Relaxed structures: Co2AsTe2

A second layer was laid on a sheet of Co2AsTe2, in different stackings. The atoms and the in-plane lattice relaxed, and the threefold axis kept the layers from sliding.

A sheet of Co2AsTe2, relaxed in r2SCAN+D3(BJ) (our DFT code):
5
Lattice="-1.7944 3.108 0 -1.7944 -3.108 0 0 0 18.2197" pbc="T T F"
Te -1.794 1.036 6.453
Co 0 0 7.888
As -1.794 -1.036 9.11
Co 0 0 10.332
Te -1.794 1.036 11.767

A sheet of Co2AsTe2, relaxed in rVV10 (our DFT code):
5
Lattice="-1.8329 3.1746 0 -1.8329 -3.1746 0 0 0 18.2197" pbc="T T F"
Te -1.833 1.058 6.411
Co 0 0 7.868
As -1.833 -1.058 9.11
Co 0 0 10.352
Te -1.833 1.058 11.809

A sheet of Co2AsTe2, relaxed in r2SCAN+rVV10 (our DFT code):
5
Lattice="-1.7957 3.1103 0 -1.7957 -3.1103 0 0 0 18.2197" pbc="T T F"
Te -1.796 1.037 6.455
Co 0 0 7.889
As -1.796 -1.037 9.11
Co 0 0 10.331
Te -1.796 1.037 11.765

A sheet of Co2AsTe2, relaxed in LDA (CP2K):
5
Lattice="-1.7845 3.0909 0 -1.7845 -3.0909 0 0 0 18.2197" pbc="T T F"
Te -1.785 1.03 6.481
Co 0 0 7.916
As -1.785 -1.03 9.11
Co 0 0 10.304
Te -1.785 1.03 11.739

A sheet of Co2AsTe2, two layers, parallel, Te over Co, relaxed in r2SCAN+D3(BJ) (our DFT code):
10
Lattice="-1.7978 3.1139 0 -1.7978 -3.1139 0 0 0 26.4679" pbc="T T F"
Te -1.798 1.038 6.235
Co 0 0 7.669
As -1.798 -1.038 8.882
Co 0 0 10.112
Te -1.798 1.038 11.527
Te 0 0 14.941
Co -1.798 -1.038 16.355
As -1.798 1.038 17.589
Co -1.798 -1.038 18.798
Te 0 0 20.232

A sheet of Co2AsTe2, two layers, parallel, Te over Co, relaxed in rVV10 (our DFT code):
10
Lattice="-1.8402 3.1873 0 -1.8402 -3.1873 0 0 0 26.4679" pbc="T T F"
Te -1.84 1.062 6.209
Co 0 0 7.665
As -1.84 -1.062 8.886
Co 0 0 10.15
Te -1.84 1.062 11.578
Te 0 0 14.891
Co -1.84 -1.062 16.317
As -1.84 1.062 17.585
Co -1.84 -1.062 18.802
Te 0 0 20.258

A sheet of Co2AsTe2, two layers, parallel, Te over Co, relaxed in r2SCAN+rVV10 (our DFT code):
10
Lattice="-1.7997 3.1172 0 -1.7997 -3.1172 0 0 0 26.4679" pbc="T T F"
Te -1.8 1.039 6.212
Co 0 0 7.645
As -1.8 -1.039 8.857
Co 0 0 10.086
Te -1.8 1.039 11.505
Te 0 0 14.964
Co -1.8 -1.039 16.38
As -1.8 1.039 17.613
Co -1.8 -1.039 18.822
Te 0 0 20.255

A sheet of Co2AsTe2, two layers, parallel, Te over Co, relaxed in LDA (CP2K):
10
Lattice="-1.7942 3.1076 0 -1.7942 -3.1076 0 0 0 26.4679" pbc="T T F"
Te -1.794 1.036 6.451
Co 0 0 7.88
As -1.794 -1.036 9.051
Co 0 0 10.266
Te -1.794 1.036 11.667
Te 0 0 14.804
Co -1.794 -1.036 16.199
As -1.794 1.036 17.419
Co -1.794 -1.036 18.587
Te 0 0 20.016

A sheet of Co2AsTe2, two layers, parallel, Te over Te, relaxed in r2SCAN+D3(BJ) (our DFT code):
10
Lattice="-1.794 3.1073 0 -1.794 -3.1073 0 0 0 27.1679" pbc="T T F"
Te -1.794 1.036 6.236
Co 0 0 7.671
As -1.794 -1.036 8.893
Co 0 0 10.115
Te -1.794 1.036 11.548
Te -1.794 1.036 15.62
Co 0 0 17.052
As -1.794 -1.036 18.275
Co 0 0 19.497
Te -1.794 1.036 20.932

A sheet of Co2AsTe2, two layers, parallel, Te over Te, relaxed in rVV10 (our DFT code):
10
Lattice="-1.8345 3.1774 0 -1.8345 -3.1774 0 0 0 27.1679" pbc="T T F"
Te -1.834 1.059 6.223
Co 0 0 7.681
As -1.834 -1.059 8.916
Co 0 0 10.167
Te -1.834 1.059 11.618
Te -1.834 1.059 15.549
Co 0 0 17.001
As -1.834 -1.059 18.252
Co 0 0 19.487
Te -1.834 1.059 20.945

A sheet of Co2AsTe2, two layers, parallel, Te over Te, relaxed in r2SCAN+rVV10 (our DFT code):
10
Lattice="-1.7961 3.111 0 -1.7961 -3.111 0 0 0 27.1679" pbc="T T F"
Te -1.796 1.037 6.213
Co 0 0 7.647
As -1.796 -1.037 8.868
Co 0 0 10.09
Te -1.796 1.037 11.524
Te -1.796 1.037 15.644
Co 0 0 17.078
As -1.796 -1.037 18.3
Co 0 0 19.52
Te -1.796 1.037 20.955

A sheet of Co2AsTe2, two layers, parallel, Te over Te, relaxed in LDA (CP2K):
10
Lattice="-1.786 3.0934 0 -1.786 -3.0934 0 0 0 27.1679" pbc="T T F"
Te -1.786 1.031 6.352
Co 0 0 7.787
As -1.786 -1.031 8.975
Co 0 0 10.175
Te -1.786 1.031 11.607
Te -1.786 1.031 15.561
Co 0 0 16.993
As -1.786 -1.031 18.192
Co 0 0 19.381
Te -1.786 1.031 20.815

A sheet of Co2AsTe2, two layers, turned 180°, Te over Co, relaxed in r2SCAN+D3(BJ) (our DFT code):
10
Lattice="-1.7955 3.1099 0 -1.7955 -3.1099 0 0 0 26.4679" pbc="T T F"
Te -1.796 1.037 6.193
Co 0 0 7.628
As -1.796 -1.037 8.845
Co 0 0 10.071
Te -1.796 1.037 11.495
Te 0 0 14.972
Co -1.796 1.037 16.396
As -1.796 -1.037 17.623
Co -1.796 1.037 18.84
Te 0 0 20.275

A sheet of Co2AsTe2, two layers, turned 180°, Te over Co, relaxed in rVV10 (our DFT code):
10
Lattice="-1.8365 3.1809 0 -1.8365 -3.1809 0 0 0 26.4679" pbc="T T F"
Te -1.837 1.06 6.148
Co 0 0 7.606
As -1.837 -1.06 8.835
Co 0 0 10.09
Te -1.837 1.06 11.534
Te 0 0 14.934
Co -1.837 1.06 16.378
As -1.837 -1.06 17.633
Co -1.837 1.06 18.862
Te 0 0 20.32

A sheet of Co2AsTe2, two layers, turned 180°, Te over Co, relaxed in r2SCAN+rVV10 (our DFT code):
10
Lattice="-1.7978 3.1139 0 -1.7978 -3.1139 0 0 0 26.4679" pbc="T T F"
Te -1.798 1.038 6.175
Co 0 0 7.61
As -1.798 -1.038 8.825
Co 0 0 10.052
Te -1.798 1.038 11.477
Te 0 0 14.99
Co -1.798 1.038 16.416
As -1.798 -1.038 17.643
Co -1.798 1.038 18.858
Te 0 0 20.293

A sheet of Co2AsTe2, two layers, turned 180°, Te over Co, relaxed in LDA (CP2K):
10
Lattice="-1.7884 3.0976 0 -1.7884 -3.0976 0 0 0 26.4679" pbc="T T F"
Te -1.788 1.033 6.371
Co 0 0 7.806
As -1.788 -1.033 8.986
Co 0 0 10.193
Te -1.788 1.033 11.616
Te 0 0 14.852
Co -1.788 1.033 16.275
As -1.788 -1.033 17.482
Co -1.788 1.033 18.662
Te 0 0 20.097

A sheet of Co2AsTe2, two layers, turned 180°, Te over Te, relaxed in r2SCAN+D3(BJ) (our DFT code):
10
Lattice="-1.7941 3.1075 0 -1.7941 -3.1075 0 0 0 27.1679" pbc="T T F"
Te -1.794 1.036 6.244
Co 0 0 7.679
As -1.794 -1.036 8.901
Co 0 0 10.123
Te -1.794 1.036 11.555
Te -1.794 1.036 15.613
Co -1.794 -1.036 17.045
As 0 0 18.267
Co -1.794 -1.036 19.489
Te -1.794 1.036 20.924

A sheet of Co2AsTe2, two layers, turned 180°, Te over Te, relaxed in rVV10 (our DFT code):
10
Lattice="-1.8347 3.1778 0 -1.8347 -3.1778 0 0 0 27.1679" pbc="T T F"
Te -1.835 1.059 6.228
Co 0 0 7.685
As -1.835 -1.059 8.921
Co 0 0 10.171
Te -1.835 1.059 11.621
Te -1.835 1.059 15.546
Co -1.835 -1.059 16.996
As 0 0 18.247
Co -1.835 -1.059 19.483
Te -1.835 1.059 20.94

A sheet of Co2AsTe2, two layers, turned 180°, Te over Te, relaxed in r2SCAN+rVV10 (our DFT code):
10
Lattice="-1.7962 3.1112 0 -1.7962 -3.1112 0 0 0 27.1679" pbc="T T F"
Te -1.796 1.037 6.222
Co 0 0 7.656
As -1.796 -1.037 8.877
Co 0 0 10.098
Te -1.796 1.037 11.531
Te -1.796 1.037 15.636
Co -1.796 -1.037 17.07
As 0 0 18.291
Co -1.796 -1.037 19.512
Te -1.796 1.037 20.946

A sheet of Co2AsTe2, two layers, turned 180°, Te over Te, relaxed in LDA (CP2K):
10
Lattice="-1.7866 3.0945 0 -1.7866 -3.0945 0 0 0 27.1679" pbc="T T F"
Te -1.787 1.031 6.367
Co 0 0 7.802
As -1.787 -1.031 8.99
Co 0 0 10.188
Te -1.787 1.031 11.618
Te -1.787 1.031 15.55
Co -1.787 -1.031 16.979
As 0 0 18.178
Co -1.787 -1.031 19.366
Te -1.787 1.031 20.801
